Relaxed structures: P4/nmm LaCuOS(001) on Fd-3m Si(110)

4 cells of LaCuOS(001) on 3 of Si(110), with [100] along [1-10]; the film is strained by +2.7% and −3.1% in the plane and +0.2% along its normal. The learned potential PET-MAD placed the film on the substrate, for up to three pairs of terminations. DFT then relaxed up to 6 Å on each side of the interface, with the rest of the substrate held and the rest of the film rigid, and the same atoms of each slab alone.

The interface (24 Cu, 6 H, 24 La, 24 O, 24 S and 72 Si atoms), relaxed in r2SCAN+rVV10:
174
Lattice="3.8403 0 0 0 16.293 0 0 0 64" pbc="T T F"
H 0.008 2.223 7.652
H 1.932 4.58 7.652
H 0.008 7.654 7.652
H 1.932 10.011 7.652
H 0.008 13.085 7.652
H 1.932 15.443 7.652
Si 1.927 0.02 8.868
Si 0.008 1.355 8.869
Si 1.927 5.451 8.868
Si 0.008 6.786 8.869
Si 1.927 10.882 8.868
Si 0.008 12.217 8.869
Si 0.006 2.723 10.768
Si 1.927 4.077 10.767
Si 0.006 8.154 10.768
Si 1.927 9.508 10.767
Si 0.006 13.585 10.768
Si 1.927 14.939 10.767
Si 1.922 0.004 12.682
Si 0.004 1.359 12.681
Si 1.922 5.435 12.682
Si 0.004 6.79 12.681
Si 1.922 10.866 12.682
Si 0.004 12.221 12.681
Si 0 2.716 14.595
Si 1.92 4.073 14.595
Si 0 8.146 14.595
Si 1.92 9.504 14.595
Si 0 13.578 14.595
Si 1.92 14.935 14.595
Si 1.92 0 16.516
Si 0 1.358 16.516
Si 1.92 5.431 16.516
Si 0 6.789 16.516
Si 1.92 10.862 16.516
Si 0 12.22 16.516
Si 0 2.716 18.436
Si 1.92 4.073 18.436
Si 0 8.146 18.436
Si 1.92 9.504 18.436
Si 0 13.578 18.436
Si 1.92 14.935 18.436
Si 1.92 0 20.356
Si 0 1.358 20.356
Si 1.92 5.431 20.356
Si 0 6.789 20.356
Si 1.92 10.862 20.356
Si 0 12.22 20.356
Si 0 2.716 22.276
Si 1.92 4.073 22.276
Si 0 8.146 22.276
Si 1.92 9.504 22.276
Si 0 13.578 22.276
Si 1.92 14.935 22.276
Si 1.92 0 24.196
Si 0 1.358 24.196
Si 1.92 5.431 24.196
Si 0 6.789 24.196
Si 1.92 10.862 24.196
Si 0 12.22 24.196
Si 3.818 2.681 26.146
Si 1.911 4.029 26.084
Si 0.02 8.148 26.117
Si 1.951 9.523 26.148
Si 0.04 13.636 26.09
Si 1.94 15.005 26.148
Si 3.835 6.664 27.931
Si 1.901 5.299 28.037
Si 0.173 12.334 28.019
Si 1.796 0.049 28.121
Si 2.125 10.961 28.059
Si 3.716 1.438 28.166
Si 2.505 9.211 29.573
Si 0.637 7.861 29.849
Si 1.769 14.919 29.976
Si 3.614 2.838 30.144
Si 3.684 13.48 30.073
Si 1.692 4.262 30.159
Cu 3.657 15.62 31.282
Cu 1.274 6.227 31.476
Cu 3.082 8.302 31.679
Cu 3.34 12.048 31.757
S 3.611 1.523 31.918
S 3.168 6.314 32.849
S 3.16 10.178 32.914
S 3.312 14.106 33.018
La 1.338 4.204 34.324
La 1.398 16.213 34.274
La 1.314 8.258 34.518
La 1.362 12.241 34.519
O 1.368 2.095 35.415
O 3.305 0.066 35.592
O 3.263 4.111 35.582
O 1.327 6.119 35.659
O 1.375 14.334 35.713
O 3.244 8.185 35.831
O 1.335 10.228 35.784
O 3.278 12.27 35.837
La 3.287 2.063 36.791
La 3.252 6.138 36.972
La 3.292 14.337 36.978
La 3.26 10.242 37.073
S 1.351 0.053 38.583
S 1.351 4.126 38.583
S 1.351 8.2 38.583
S 1.351 12.273 38.583
Cu 3.271 0.053 39.942
Cu 1.351 2.09 39.931
Cu 3.271 4.127 39.942
Cu 1.351 6.163 39.931
Cu 3.271 8.2 39.942
Cu 1.351 10.236 39.931
Cu 3.271 12.273 39.942
Cu 1.351 14.309 39.931
S 3.271 2.09 41.289
S 3.271 6.163 41.289
S 3.271 10.236 41.289
S 3.271 14.31 41.289
La 1.351 0.053 42.908
La 1.351 4.127 42.908
La 1.351 8.2 42.908
La 1.351 12.273 42.908
O 1.351 2.089 44.144
O 1.351 6.162 44.144
O 1.351 10.236 44.144
O 1.351 14.309 44.144
O 3.271 0.053 44.213
O 3.271 4.126 44.213
O 3.271 8.199 44.213
O 3.271 12.272 44.213
La 3.271 2.09 45.45
La 3.271 6.163 45.45
La 3.271 10.236 45.45
La 3.271 14.309 45.45
S 1.351 0.053 47.068
S 1.351 4.126 47.068
S 1.351 8.2 47.068
S 1.351 12.273 47.068
Cu 3.271 0.053 48.427
Cu 1.351 2.09 48.416
Cu 3.271 4.127 48.427
Cu 1.351 6.163 48.416
Cu 3.271 8.2 48.427
Cu 1.351 10.236 48.416
Cu 3.271 12.273 48.427
Cu 1.351 14.309 48.416
S 3.271 2.09 49.774
S 3.271 6.163 49.774
S 3.271 10.236 49.774
S 3.271 14.31 49.774
La 1.352 0.053 51.366
La 1.352 4.126 51.366
La 1.352 8.2 51.366
La 1.352 12.273 51.366
O 1.353 2.09 52.611
O 1.353 6.163 52.611
O 1.353 10.236 52.611
O 1.353 14.309 52.611
O 3.272 0.053 52.672
O 3.272 4.127 52.672
O 3.272 8.2 52.672
O 3.272 12.273 52.672
La 3.272 2.091 53.896
La 3.272 6.164 53.896
La 3.272 10.237 53.896
La 3.272 14.31 53.896
S 1.351 0.038 55.688
S 1.351 4.111 55.688
S 1.351 8.184 55.688
S 1.351 12.258 55.688
Cu 1.347 2.076 56.418
Cu 1.347 6.149 56.418
Cu 1.347 10.222 56.418
Cu 1.347 14.296 56.418

The strained slab of P4/nmm LaCuOS(001) alone (24 Cu, 24 La, 24 O and 24 S atoms), relaxed in r2SCAN+rVV10:
96
Lattice="3.8403 0 0 0 16.293 0 0 0 38.4" pbc="T T F"
Cu 1.408 6.607 6.71
Cu 3.328 8.349 7.028
Cu 3.328 12.341 7.09
Cu 3.327 0.099 7.181
S 3.328 6.21 7.458
S 3.328 10.326 7.825
S 3.328 14.343 7.839
S 3.327 2.073 8.021
La 1.407 4.015 9.47
La 1.407 0.131 9.632
La 1.407 8.363 9.638
La 1.407 12.394 9.637
O 1.407 6.215 10.66
O 3.327 4.168 10.783
O 1.407 2.166 10.89
O 3.327 8.28 10.901
O 1.407 10.322 10.877
O 3.327 12.343 10.935
O 1.407 14.372 10.882
O 3.327 0.118 10.983
La 3.328 6.175 12.012
La 3.327 2.161 12.159
La 3.328 10.328 12.193
La 3.328 14.394 12.183
S 1.407 0.125 13.764
S 1.407 4.199 13.764
S 1.407 8.272 13.764
S 1.407 12.345 13.764
Cu 3.328 0.126 15.123
Cu 1.407 2.162 15.112
Cu 3.328 4.199 15.123
Cu 1.407 6.235 15.112
Cu 3.328 8.272 15.123
Cu 1.407 10.309 15.112
Cu 3.328 12.346 15.123
Cu 1.407 14.382 15.112
S 3.327 2.162 16.471
S 3.327 6.236 16.471
S 3.327 10.309 16.471
S 3.327 14.382 16.471
La 1.407 0.126 18.089
La 1.407 4.199 18.089
La 1.407 8.272 18.089
La 1.407 12.345 18.089
O 1.407 2.162 19.326
O 1.407 6.235 19.326
O 1.407 10.308 19.326
O 1.407 14.381 19.326
O 3.327 0.125 19.395
O 3.327 4.198 19.395
O 3.327 8.271 19.395
O 3.327 12.345 19.395
La 3.327 2.162 20.631
La 3.327 6.235 20.631
La 3.327 10.309 20.631
La 3.327 14.382 20.631
S 1.407 0.125 22.249
S 1.407 4.199 22.249
S 1.407 8.272 22.249
S 1.407 12.345 22.249
Cu 3.328 0.126 23.608
Cu 1.407 2.162 23.597
Cu 3.328 4.199 23.608
Cu 1.407 6.235 23.597
Cu 3.328 8.272 23.608
Cu 1.407 10.309 23.597
Cu 3.328 12.346 23.608
Cu 1.407 14.382 23.597
S 3.327 2.162 24.956
S 3.327 6.236 24.956
S 3.327 10.309 24.956
S 3.327 14.382 24.956
La 1.408 0.126 26.547
La 1.408 4.199 26.547
La 1.408 8.272 26.547
La 1.408 12.345 26.547
O 1.41 2.162 27.792
O 1.41 6.235 27.792
O 1.41 10.308 27.792
O 1.41 14.382 27.792
O 3.329 0.126 27.854
O 3.329 4.199 27.854
O 3.329 8.272 27.854
O 3.329 12.345 27.854
La 3.329 2.163 29.077
La 3.329 6.236 29.077
La 3.329 10.309 29.077
La 3.329 14.383 29.077
S 1.407 0.11 30.869
S 1.407 4.184 30.869
S 1.407 8.257 30.869
S 1.407 12.33 30.869
Cu 1.403 2.148 31.599
Cu 1.403 6.221 31.599
Cu 1.403 10.295 31.599
Cu 1.403 14.368 31.599
